Relaxed crystal structures

Th2C (R-3m), relaxed in r2SCAN:
{"group": "R-3m", "cell": {"a": 3.685, "c": 19.077}, "sites": [["Th", "6c", 0, 0, 0.2569], ["C", "3a", 0, 0, 0]]}

Th2C (Fd-3m), relaxed in r2SCAN:
{"group": "Fd-3m", "origin": 2, "cell": {"a": 10.628}, "sites": [["Th", "32e", 0.2427, 0.2427, 0.2427], ["C", "16c", 0, 0, 0]]}

Th2C (Fd-3m), no spin, relaxed in r2SCAN:
{"group": "Fd-3m", "origin": 2, "cell": {"a": 10.657}, "sites": [["Th", "32e", 0.2426, 0.2426, 0.2426], ["C", "16c", 0, 0, 0]]}

Th2C (R-3m), no spin, relaxed in r2SCAN:
{"group": "R-3m", "cell": {"a": 3.683, "c": 19.094}, "sites": [["Th", "6c", 0, 0, 0.2571], ["C", "3a", 0, 0, 0]]}
